Relaxed surfaces of Zr4NiIr (I422)

Miller indices refer to the conventional cell with roughly a = 6.5 Å, c = 5.5 Å. A slab's termination, or an adsorbate's site, needn't be the most stable one. Unless it was free, the lattice is the bulk crystal's, which may come from another functional.

A (110) slab (2 Ir, 2 Ni and 8 Zr atoms), relaxed in RPBE with the first 6 atoms held:
12
Lattice="5.3993 0 0 -2.6132 4.7248 0 0 0 22.766" pbc="T T F"
Zr -0.089 1.566 6.458
Zr 2.875 3.159 6.458
Zr 2.7 0 7.616
Ni 0 0 8.575
Ir 1.393 2.362 8.575
Zr -1.307 2.362 9.365
Zr 1.371 0.78 10.952
Zr 1.415 3.945 10.952
Zr -1.307 2.362 12.378
Ir 0 0 13.228
Ni 1.393 2.362 13.23
Zr 2.7 0 13.866

A (110) slab (2 Ir, 2 Ni and 8 Zr atoms), relaxed in RPBE with the first 6 atoms held:
12
Lattice="5.3993 0 0 -2.6132 4.7248 0 0 0 22.766" pbc="T T F"
Zr 2.7 0 6.438
Ir 0 0 7.081
Ni 1.393 2.362 7.08
Zr -1.307 2.362 7.91
Zr 1.377 0.78 9.365
Zr 1.409 3.945 9.365
Zr -1.307 2.362 10.943
Ni 0 0 11.687
Ir 1.393 2.362 11.768
Zr 2.7 0 12.671
Zr -0.093 1.554 13.846
Zr 2.879 3.171 13.846

A (110) slab with CO added as an adsorbate (1 C, 2 Ir, 2 Ni, 1 O and 8 Zr atoms), relaxed in RPBE with the first 6 atoms held:
14
Lattice="5.3993 0 0 -2.6132 4.7248 0 0 0 22.766" pbc="T T F"
Zr 2.7 0 6.438
Ir 0 0 7.081
Ni 1.393 2.362 7.08
Zr -1.307 2.362 7.91
Zr 1.377 0.78 9.365
Zr 1.409 3.945 9.365
Zr 4.008 2.392 10.973
Ni 5.314 0.045 11.737
Ir 1.321 2.395 11.707
Zr -0.003 4.713 12.765
Zr 2.628 3.128 13.896
Zr -0.107 1.529 13.998
C 3.333 1.112 14.676
O 1.966 1.142 14.849
